Relaxed structures from a DFT study of Se on Si's site in SiGe (F-43m)

They can include metastable forms and reference structures, such as a clean host or a free molecule. Learned potentials proposed many of the starting structures, and made any amorphous part.

A periodic cell (Ge108SeSi107, charge +1, net moment 1 μB), relaxed in HSE06:
216
Lattice="-0.0001 0 -16.6403 16.6402 0 0.0001 0 -16.6402 0" pbc="T T T"
Ge 11.089 -16.638 -16.638
Ge 13.856 -13.856 -16.635
Ge 11.091 -11.091 -16.639
Ge 16.638 -11.089 -16.638
Ge 2.775 -8.325 -16.638
Ge 8.323 -8.323 -16.638
Ge 5.558 -5.558 -16.634
Ge 8.324 -2.776 -16.638
Ge 16.527 -16.527 -16.527
Ge 2.887 -2.887 -16.527
Si 12.477 -15.253 -15.253
Si 9.707 -12.479 -15.252
Si 15.253 -12.477 -15.253
Si 1.387 -9.707 -15.251
Si 6.935 -9.707 -15.252
Si 12.478 -9.708 -15.252
Si 4.161 -6.937 -15.253
Si 9.706 -6.935 -15.252
Si 6.937 -4.161 -15.253
Si 9.707 -1.387 -15.251
Si 1.41 -15.229 -15.228
Si 6.94 -15.248 -15.248
Si 4.166 -12.473 -15.248
Si 15.248 -6.941 -15.248
Si 1.363 -4.185 -15.228
Si 12.473 -4.166 -15.248
Si 4.185 -1.363 -15.228
Si 15.229 -1.411 -15.228
Ge 13.856 -16.635 -13.855
Ge 5.549 -13.865 -13.865
Ge 11.093 -13.865 -13.865
Ge 16.635 -13.856 -13.855
Ge 2.774 -11.091 -13.864
Ge 8.321 -11.093 -13.865
Ge 13.865 -11.093 -13.865
Ge 0 -8.323 -13.864
Ge 5.549 -8.321 -13.865
Ge 11.093 -8.321 -13.865
Ge 2.779 -5.558 -13.855
Ge 8.321 -5.549 -13.865
Ge 13.865 -5.549 -13.865
Ge 5.558 -2.779 -13.855
Ge 11.091 -2.774 -13.864
Ge 8.323 0 -13.864
Ge -0.001 -2.775 -13.85
Ge 2.774 0.001 -13.85
Si 9.707 -15.252 -12.478
Si 15.253 -15.253 -12.476
Si 4.166 -15.248 -12.473
Si 1.39 -12.473 -12.473
Si 6.935 -12.479 -12.478
Si 12.48 -12.48 -12.479
Si 4.162 -9.707 -12.478
Si 9.707 -9.707 -12.479
Si 15.252 -9.707 -12.478
Si 1.384 -6.941 -12.473
Si 6.934 -6.934 -12.479
Si 12.478 -6.935 -12.478
Si 4.161 -4.161 -12.476
Si 9.706 -4.162 -12.478
Si 15.248 -4.166 -12.473
Si 1.387 -1.387 -12.469
Si 6.941 -1.384 -12.473
Si 12.473 -1.39 -12.473
Ge 16.638 -16.638 -11.089
Ge 2.774 -13.864 -11.09
Ge 8.321 -13.866 -11.093
Ge 13.865 -13.865 -11.092
Ge -0.001 -11.091 -11.091
Ge 5.548 -11.093 -11.093
Ge 11.093 -11.093 -11.093
Ge 2.775 -8.323 -11.09
Ge 8.321 -8.321 -11.093
Ge 13.866 -8.321 -11.093
Ge 0 -5.55 -11.09
Ge 5.549 -5.549 -11.092
Ge 11.093 -5.548 -11.093
Ge 2.775 -2.776 -11.089
Ge 8.323 -2.775 -11.09
Ge 13.864 -2.774 -11.09
Ge 5.55 0 -11.09
Ge 11.091 0.001 -11.09
Si 1.387 -15.251 -9.707
Si 6.935 -15.252 -9.706
Si 12.478 -15.252 -9.707
Si 4.162 -12.479 -9.706
Si 9.707 -12.479 -9.707
Si 15.252 -12.479 -9.707
Si 1.387 -9.707 -9.707
Si 6.935 -9.707 -9.707
Si 12.479 -9.707 -9.707
Si 4.162 -6.935 -9.707
Si 9.707 -6.935 -9.707
Si 15.252 -6.935 -9.706
Si 1.387 -4.163 -9.707
Si 6.935 -4.162 -9.707
Si 12.478 -4.162 -9.706
Si 4.163 -1.387 -9.707
Si 9.707 -1.387 -9.707
Si 15.251 -1.387 -9.706
Ge 2.775 -16.638 -8.324
Ge -0.001 -13.864 -8.323
Ge 5.549 -13.865 -8.321
Ge 11.093 -13.866 -8.321
Ge 2.775 -11.091 -8.323
Ge 8.321 -11.093 -8.32
Ge 13.866 -11.093 -8.321
Ge -0.001 -8.323 -8.323
Ge 5.548 -8.321 -8.32
Ge 11.093 -8.321 -8.32
Ge 2.774 -5.55 -8.323
Ge 8.321 -5.548 -8.32
Ge 13.865 -5.549 -8.321
Ge 5.55 -2.774 -8.323
Ge 11.091 -2.775 -8.323
Ge 16.638 -2.776 -8.324
Ge 8.323 0.001 -8.323
Ge 13.864 0 -8.323
Si 4.16 -15.253 -6.937
Si 9.706 -15.252 -6.935
Si 15.248 -15.248 -6.94
Si 1.384 -12.473 -6.941
Si 6.934 -12.48 -6.934
Si 12.478 -12.478 -6.935
Si 4.162 -9.708 -6.935
Si 9.707 -9.707 -6.934
Si 15.252 -9.706 -6.935
Si 1.39 -6.941 -6.94
Si 6.935 -6.935 -6.935
Si 12.48 -6.934 -6.934
Si 4.166 -4.166 -6.94
Si 9.707 -4.162 -6.935
Si 15.253 -4.16 -6.937
Si 1.387 -1.387 -6.944
Si 6.941 -1.39 -6.94
Si 12.473 -1.384 -6.941
Ge 5.558 -16.635 -5.558
Ge 2.779 -13.856 -5.558
Ge 16.635 -5.558 -5.558
Ge 2.774 -2.774 -5.563
Ge 13.856 -2.779 -5.558
Ge -0.001 0.001 -5.563
Ge 8.321 -13.865 -5.548
Ge 13.865 -13.865 -5.548
Ge -0.001 -11.091 -5.549
Ge 5.549 -11.093 -5.548
Ge 11.093 -11.093 -5.548
Ge 2.774 -8.323 -5.549
Ge 8.321 -8.321 -5.548
Ge 13.865 -8.321 -5.548
Ge 5.549 -5.549 -5.548
Ge 11.093 -5.549 -5.548
Ge 8.323 -2.774 -5.549
Ge 11.091 0 -5.549
Si 6.937 -15.253 -4.16
Si 1.363 -15.229 -4.185
Si 12.473 -15.248 -4.165
Si 4.16 -12.477 -4.16
Si 9.706 -12.479 -4.161
Si 15.248 -12.473 -4.165
Si 1.387 -9.707 -4.162
Si 6.935 -9.707 -4.161
Si 12.478 -9.706 -4.161
Si 4.166 -6.941 -4.165
Si 9.707 -6.935 -4.161
Si 15.253 -6.937 -4.16
Si 1.41 -4.185 -4.185
Si 6.941 -4.166 -4.165
Si 12.477 -4.16 -4.16
Si 4.185 -1.411 -4.185
Si 9.707 -1.387 -4.162
Si 15.229 -1.363 -4.185
Ge 2.886 -16.527 -2.886
Ge 16.527 -2.886 -2.886
Ge 8.324 -16.638 -2.775
Ge -0.001 -13.85 -2.774
Ge 5.558 -13.856 -2.779
Ge 11.091 -13.864 -2.774
Ge 2.776 -11.089 -2.775
Ge 8.323 -11.091 -2.775
Ge 13.864 -11.091 -2.774
Ge 5.55 -8.323 -2.774
Ge 11.091 -8.323 -2.775
Ge 16.638 -8.324 -2.775
Ge 2.775 -5.564 -2.774
Ge 13.856 -5.558 -2.779
Ge 8.323 -5.55 -2.774
Ge 5.564 -2.775 -2.774
Ge 11.089 -2.776 -2.775
Ge 13.85 0.001 -2.774
Si 9.707 -15.251 -1.386
Si 4.185 -15.229 -1.363
Si 15.229 -15.229 -1.41
Si 1.387 -12.469 -1.386
Si 6.941 -12.473 -1.384
Si 12.473 -12.473 -1.389
Si 4.163 -9.707 -1.386
Si 9.707 -9.707 -1.386
Si 15.251 -9.707 -1.386
Si 1.387 -6.945 -1.386
Si 6.941 -6.941 -1.389
Si 12.473 -6.941 -1.384
Si 4.185 -4.185 -1.41
Si 9.707 -4.163 -1.386
Si 15.229 -4.185 -1.363
Se 1.387 -1.387 -1.386
Si 6.945 -1.387 -1.386
Si 12.469 -1.387 -1.386
Ge 2.775 -13.85 0.001
Ge 8.323 -13.864 0.001
Ge 5.55 -11.091 0.001
Ge 13.864 -8.323 0.001
Ge -0.001 -5.564 0.001
Ge 11.091 -5.55 0.001
Ge 13.85 -2.775 0.001
Ge 5.564 0.001 0.001

A periodic cell (Ge108SeSi107, charge +2), relaxed in HSE06:
216
Lattice="-0.0001 0 -16.6403 16.6402 0 0.0001 0 -16.6402 0" pbc="T T T"
Ge 11.086 -16.637 -16.637
Ge 13.858 -13.858 -16.627
Ge 11.093 -11.093 -16.638
Ge 16.637 -11.086 -16.637
Ge 2.776 -8.327 -16.637
Ge 8.321 -8.321 -16.638
Ge 5.556 -5.556 -16.627
Ge 8.327 -2.776 -16.637
Ge 16.536 -16.536 -16.536
Ge 2.877 -2.877 -16.536
Si 12.472 -15.252 -15.253
Si 9.707 -12.477 -15.252
Si 15.252 -12.472 -15.253
Si 6.936 -9.706 -15.252
Si 12.477 -9.707 -15.252
Si 4.161 -6.941 -15.253
Si 9.706 -6.936 -15.252
Si 6.941 -4.161 -15.253
Si 1.424 -15.227 -15.227
Si 6.944 -15.244 -15.244
Si 4.169 -12.47 -15.245
Si 1.387 -9.707 -15.25
Si 15.244 -6.944 -15.244
Si 1.349 -4.187 -15.227
Si 12.47 -4.169 -15.244
Si 9.707 -1.387 -15.25
Si 15.227 -1.425 -15.227
Si 4.187 -1.349 -15.227
Ge 13.858 -16.627 -13.858
Ge 5.55 -13.863 -13.863
Ge 11.091 -13.863 -13.863
Ge 16.627 -13.858 -13.858
Ge 2.774 -11.09 -13.864
Ge 8.321 -11.092 -13.865
Ge 13.863 -11.091 -13.863
Ge -0.001 -8.324 -13.864
Ge 5.55 -8.323 -13.863
Ge 11.092 -8.321 -13.865
Ge 2.786 -5.556 -13.858
Ge 8.323 -5.55 -13.863
Ge 13.863 -5.55 -13.863
Ge 5.556 -2.786 -13.858
Ge 11.09 -2.774 -13.864
Ge 8.324 0.001 -13.864
Ge -0.001 -2.775 -13.84
Ge 2.774 0.001 -13.84
Si 9.707 -15.252 -12.478
Si 15.252 -15.252 -12.472
Si 4.169 -15.244 -12.47
Si 1.391 -12.477 -12.477
Si 6.937 -12.477 -12.477
Si 12.478 -12.479 -12.479
Si 4.162 -9.706 -12.478
Si 9.707 -9.707 -12.479
Si 15.252 -9.707 -12.478
Si 1.382 -6.937 -12.477
Si 6.935 -6.935 -12.479
Si 12.477 -6.937 -12.477
Si 4.161 -4.161 -12.472
Si 9.706 -4.162 -12.478
Si 15.244 -4.169 -12.47
Si 1.387 -1.387 -12.463
Si 6.937 -1.382 -12.477
Si 12.476 -1.391 -12.477
Ge 11.093 -16.638 -11.093
Ge 16.637 -16.637 -11.086
Ge 2.774 -13.863 -11.09
Ge 8.321 -13.865 -11.092
Ge 13.863 -13.863 -11.091
Ge 5.549 -11.092 -11.092
Ge 11.092 -11.092 -11.093
Ge 16.638 -11.093 -11.093
Ge 2.776 -8.321 -11.093
Ge 8.321 -8.321 -11.093
Ge 13.865 -8.321 -11.092
Ge -0.001 -5.55 -11.09
Ge 5.55 -5.55 -11.091
Ge 11.092 -5.549 -11.092
Ge 2.776 -2.776 -11.086
Ge 8.321 -2.776 -11.093
Ge 13.863 -2.774 -11.09
Ge 5.55 0.001 -11.09
Si 6.936 -15.252 -9.706
Si 12.477 -15.252 -9.707
Si 1.387 -15.25 -9.707
Si 4.162 -12.477 -9.707
Si 9.707 -12.479 -9.707
Si 15.252 -12.477 -9.707
Si 1.387 -9.707 -9.707
Si 6.935 -9.707 -9.707
Si 12.478 -9.707 -9.707
Si 4.162 -6.936 -9.707
Si 9.707 -6.935 -9.707
Si 15.252 -6.936 -9.706
Si 1.387 -4.164 -9.707
Si 6.936 -4.162 -9.707
Si 12.477 -4.162 -9.706
Si 4.164 -1.387 -9.707
Si 9.707 -1.387 -9.707
Si 15.25 -1.387 -9.707
Ge 2.776 -16.637 -8.327
Ge 8.321 -16.638 -8.321
Ge -0.001 -13.863 -8.324
Ge 5.55 -13.863 -8.323
Ge 11.092 -13.865 -8.321
Ge 2.776 -11.093 -8.321
Ge 8.321 -11.092 -8.321
Ge 13.865 -11.092 -8.321
Ge 5.549 -8.321 -8.322
Ge 11.092 -8.321 -8.321
Ge 16.638 -8.321 -8.321
Ge 13.863 -5.55 -8.323
Ge 2.774 -5.55 -8.324
Ge 8.321 -5.549 -8.322
Ge 5.55 -2.774 -8.324
Ge 11.093 -2.776 -8.321
Ge 16.637 -2.776 -8.327
Ge 13.863 0.001 -8.324
Si 1.387 -1.387 -6.951
Si 4.161 -15.252 -6.941
Si 9.706 -15.252 -6.936
Si 15.244 -15.244 -6.944
Si 1.382 -12.476 -6.937
Si 6.935 -12.479 -6.935
Si 12.477 -12.477 -6.937
Si 4.162 -9.707 -6.936
Si 9.707 -9.707 -6.935
Si 15.252 -9.706 -6.936
Si 1.391 -6.937 -6.937
Si 6.937 -6.937 -6.937
Si 12.479 -6.935 -6.935
Si 4.169 -4.169 -6.944
Si 9.707 -4.162 -6.936
Si 15.252 -4.161 -6.941
Si 6.937 -1.391 -6.937
Si 12.476 -1.382 -6.937
Ge 5.556 -16.627 -5.556
Ge 2.786 -13.858 -5.556
Ge 8.323 -13.863 -5.55
Ge 13.863 -13.863 -5.551
Ge -0.001 -11.09 -5.55
Ge 5.55 -11.091 -5.55
Ge 2.774 -8.324 -5.55
Ge 13.863 -8.323 -5.55
Ge 5.55 -5.55 -5.551
Ge 11.091 -5.55 -5.55
Ge 16.627 -5.556 -5.556
Ge 2.774 -2.774 -5.574
Ge 8.324 -2.774 -5.55
Ge 13.858 -2.786 -5.556
Ge -0.001 0.001 -5.574
Ge 11.09 0.001 -5.55
Ge 11.092 -11.092 -5.549
Ge 8.321 -8.321 -5.549
Si 6.941 -15.252 -4.161
Si 1.349 -15.227 -4.187
Si 12.47 -15.244 -4.169
Si 4.161 -12.472 -4.161
Si 9.706 -12.477 -4.162
Si 15.244 -12.47 -4.169
Si 1.387 -9.707 -4.164
Si 6.936 -9.707 -4.162
Si 12.477 -9.706 -4.162
Si 4.169 -6.944 -4.169
Si 9.707 -6.936 -4.162
Si 15.252 -6.941 -4.161
Si 1.424 -4.187 -4.187
Si 6.944 -4.169 -4.169
Si 12.472 -4.161 -4.161
Si 4.187 -1.425 -4.187
Si 9.707 -1.387 -4.164
Si 15.227 -1.349 -4.187
Ge 2.877 -16.536 -2.878
Ge 16.536 -2.877 -2.877
Ge 8.327 -16.637 -2.776
Ge 5.556 -13.858 -2.787
Ge 11.09 -13.863 -2.774
Ge -0.001 -13.839 -2.775
Ge 2.776 -11.086 -2.776
Ge 8.321 -11.093 -2.776
Ge 13.863 -11.09 -2.774
Ge 5.55 -8.324 -2.774
Ge 11.093 -8.321 -2.776
Ge 16.637 -8.327 -2.776
Ge 2.775 -5.574 -2.775
Ge 8.324 -5.55 -2.774
Ge 13.858 -5.556 -2.786
Ge 5.574 -2.775 -2.775
Ge 11.086 -2.776 -2.776
Ge 13.839 0.001 -2.775
Si 9.707 -15.25 -1.387
Si 15.227 -15.227 -1.425
Si 1.387 -12.463 -1.387
Si 6.937 -12.477 -1.382
Si 12.476 -12.476 -1.391
Si 4.164 -9.707 -1.387
Si 9.707 -9.707 -1.387
Si 15.25 -9.707 -1.387
Si 1.387 -6.951 -1.387
Si 6.937 -6.937 -1.391
Si 12.477 -6.937 -1.382
Si 4.187 -4.187 -1.425
Si 9.707 -4.164 -1.387
Se 1.387 -1.387 -1.387
Si 6.951 -1.387 -1.387
Si 12.463 -1.387 -1.387
Si 4.187 -15.227 -1.349
Si 15.227 -4.187 -1.349
Ge 8.324 -13.863 0.001
Ge 2.774 -13.84 0.001
Ge 5.55 -11.09 0
Ge 13.864 -8.324 0.001
Ge -0.001 -5.574 0.001
Ge 11.09 -5.55 0.001
Ge 13.84 -2.774 0.001
Ge 5.574 0.001 0.001

A periodic cell (Ge108SeSi107, charge +2), relaxed in HSE06:
216
Lattice="-0.0001 0 -16.6403 16.6402 0 0.0001 0 -16.6402 0" pbc="T T T"
Ge 11.086 -16.637 -16.638
Ge 13.858 -13.858 -16.628
Ge 11.093 -11.093 -16.638
Ge 16.637 -11.086 -16.638
Ge 2.776 -8.327 -16.638
Ge 8.321 -8.321 -16.638
Ge 5.556 -5.556 -16.628
Ge 8.327 -2.776 -16.638
Ge 16.536 -16.536 -16.537
Ge 2.877 -2.877 -16.537
Si 12.472 -15.253 -15.253
Si 9.707 -12.478 -15.252
Si 15.252 -12.472 -15.253
Si 1.387 -9.707 -15.25
Si 6.936 -9.706 -15.252
Si 12.477 -9.707 -15.252
Si 4.161 -6.942 -15.253
Si 9.706 -6.936 -15.252
Si 6.941 -4.161 -15.253
Si 9.707 -1.387 -15.25
Si 1.425 -15.227 -15.227
Si 6.944 -15.244 -15.245
Si 4.169 -12.47 -15.245
Si 15.244 -6.944 -15.245
Si 1.349 -4.187 -15.227
Si 12.47 -4.169 -15.245
Si 15.227 -1.425 -15.227
Si 4.187 -1.349 -15.227
Ge 13.858 -16.627 -13.858
Ge 5.55 -13.863 -13.863
Ge 11.091 -13.863 -13.864
Ge 16.627 -13.858 -13.858
Ge 2.774 -11.09 -13.864
Ge 8.321 -11.092 -13.865
Ge 13.863 -11.091 -13.864
Ge -0.001 -8.324 -13.864
Ge 5.55 -8.323 -13.864
Ge 11.092 -8.322 -13.865
Ge 2.786 -5.556 -13.858
Ge 8.323 -5.55 -13.864
Ge 13.863 -5.551 -13.863
Ge 5.556 -2.787 -13.858
Ge 11.09 -2.774 -13.864
Ge 8.324 0.001 -13.864
Ge -0.001 -2.775 -13.84
Ge 2.774 0.001 -13.84
Si 9.707 -15.252 -12.478
Si 15.252 -15.253 -12.473
Si 4.169 -15.244 -12.47
Si 1.391 -12.477 -12.477
Si 6.937 -12.477 -12.477
Si 12.478 -12.479 -12.479
Si 4.162 -9.706 -12.478
Si 9.707 -9.707 -12.479
Si 15.252 -9.707 -12.478
Si 1.382 -6.937 -12.477
Si 6.935 -6.935 -12.479
Si 12.477 -6.937 -12.477
Si 4.161 -4.161 -12.473
Si 9.706 -4.162 -12.478
Si 15.244 -4.169 -12.47
Si 1.387 -1.387 -12.463
Si 6.937 -1.382 -12.477
Si 12.476 -1.391 -12.477
Ge 11.093 -16.638 -11.093
Ge 16.637 -16.637 -11.087
Ge 2.774 -13.864 -11.09
Ge 8.321 -13.865 -11.093
Ge 13.863 -13.863 -11.091
Ge 5.549 -11.092 -11.093
Ge 11.092 -11.093 -11.093
Ge 16.638 -11.093 -11.093
Ge 2.776 -8.321 -11.093
Ge 8.321 -8.321 -11.093
Ge 13.865 -8.321 -11.093
Ge -0.001 -5.55 -11.09
Ge 5.55 -5.55 -11.091
Ge 11.092 -5.549 -11.093
Ge 2.776 -2.776 -11.087
Ge 8.321 -2.776 -11.093
Ge 13.863 -2.774 -11.09
Ge 5.55 0 -11.09
Si 6.936 -15.252 -9.707
Si 12.477 -15.252 -9.708
Si 1.387 -15.25 -9.707
Si 4.162 -12.478 -9.707
Si 9.707 -12.479 -9.707
Si 15.252 -12.478 -9.708
Si 1.387 -9.707 -9.707
Si 6.935 -9.707 -9.707
Si 12.479 -9.707 -9.707
Si 4.162 -6.936 -9.708
Si 9.707 -6.935 -9.707
Si 15.252 -6.936 -9.707
Si 1.387 -4.164 -9.707
Si 6.936 -4.162 -9.708
Si 12.477 -4.162 -9.707
Si 4.164 -1.387 -9.707
Si 9.707 -1.387 -9.707
Si 15.25 -1.387 -9.707
Ge 2.776 -16.637 -8.328
Ge 8.321 -16.638 -8.321
Ge -0.001 -13.864 -8.324
Ge 5.55 -13.863 -8.323
Ge 11.092 -13.865 -8.322
Ge 2.776 -11.093 -8.321
Ge 8.321 -11.093 -8.321
Ge 13.865 -11.092 -8.322
Ge 5.549 -8.321 -8.322
Ge 11.092 -8.321 -8.321
Ge 16.638 -8.321 -8.321
Ge 2.774 -5.55 -8.324
Ge 13.863 -5.55 -8.323
Ge 8.321 -5.549 -8.322
Ge 5.55 -2.774 -8.324
Ge 11.093 -2.776 -8.321
Ge 16.637 -2.776 -8.328
Ge 13.863 0.001 -8.324
Si 1.387 -1.387 -6.951
Si 4.161 -15.253 -6.942
Si 9.706 -15.252 -6.936
Si 15.244 -15.244 -6.944
Si 1.382 -12.477 -6.938
Si 6.935 -12.479 -6.935
Si 12.477 -12.477 -6.937
Si 4.162 -9.707 -6.937
Si 9.707 -9.707 -6.935
Si 15.252 -9.706 -6.936
Si 1.391 -6.937 -6.938
Si 6.937 -6.937 -6.937
Si 12.479 -6.935 -6.935
Si 4.169 -4.169 -6.944
Si 9.707 -4.162 -6.936
Si 15.252 -4.161 -6.942
Si 6.937 -1.391 -6.937
Si 12.476 -1.382 -6.937
Ge 5.556 -16.627 -5.556
Ge 2.786 -13.858 -5.556
Ge 8.323 -13.863 -5.551
Ge 13.863 -13.863 -5.551
Ge -0.001 -11.09 -5.55
Ge 5.55 -11.091 -5.551
Ge 2.774 -8.324 -5.55
Ge 13.863 -8.323 -5.551
Ge 5.551 -5.551 -5.551
Ge 11.091 -5.55 -5.551
Ge 16.627 -5.556 -5.556
Ge 2.775 -2.775 -5.574
Ge 8.324 -2.774 -5.55
Ge 13.858 -2.786 -5.556
Ge -0.001 0.001 -5.575
Ge 11.09 0 -5.55
Ge 11.092 -11.092 -5.549
Ge 8.321 -8.321 -5.549
Si 6.941 -15.253 -4.161
Si 1.349 -15.227 -4.187
Si 12.47 -15.244 -4.17
Si 4.161 -12.472 -4.161
Si 9.706 -12.478 -4.162
Si 15.244 -12.47 -4.17
Si 1.387 -9.707 -4.164
Si 6.936 -9.707 -4.162
Si 12.477 -9.706 -4.162
Si 4.169 -6.944 -4.17
Si 9.707 -6.936 -4.162
Si 15.253 -6.941 -4.161
Si 1.425 -4.187 -4.187
Si 6.944 -4.169 -4.17
Si 12.472 -4.161 -4.161
Si 4.187 -1.425 -4.187
Si 9.707 -1.387 -4.164
Si 15.227 -1.349 -4.187
Ge 2.877 -16.536 -2.878
Ge 16.536 -2.877 -2.878
Ge 8.327 -16.637 -2.777
Ge 5.556 -13.858 -2.787
Ge 11.09 -13.864 -2.774
Ge -0.001 -13.84 -2.775
Ge 2.776 -11.086 -2.777
Ge 8.321 -11.093 -2.776
Ge 13.864 -11.09 -2.774
Ge 5.55 -8.324 -2.774
Ge 11.093 -8.321 -2.776
Ge 16.637 -8.327 -2.777
Ge 2.775 -5.574 -2.775
Ge 8.324 -5.55 -2.774
Ge 13.858 -5.556 -2.787
Ge 5.574 -2.775 -2.775
Ge 11.086 -2.776 -2.777
Ge 13.84 0.001 -2.775
Si 9.707 -15.25 -1.387
Si 15.227 -15.227 -1.425
Si 1.387 -12.463 -1.387
Si 6.937 -12.477 -1.382
Si 12.477 -12.477 -1.392
Si 4.164 -9.707 -1.387
Si 9.707 -9.707 -1.387
Si 15.25 -9.707 -1.387
Si 1.387 -6.951 -1.387
Si 6.937 -6.937 -1.392
Si 12.477 -6.937 -1.382
Si 4.187 -4.187 -1.425
Si 9.707 -4.164 -1.387
Se 1.387 -1.387 -1.387
Si 6.951 -1.387 -1.387
Si 12.463 -1.387 -1.387
Si 4.187 -15.227 -1.349
Si 15.227 -4.187 -1.349
Ge 8.324 -13.864 0
Ge 2.775 -13.839 0.001
Ge 5.55 -11.09 0
Ge 13.864 -8.324 0
Ge -0.001 -5.574 0.001
Ge 11.09 -5.55 0
Ge 13.84 -2.775 0.001
Ge 5.574 0.001 0.001
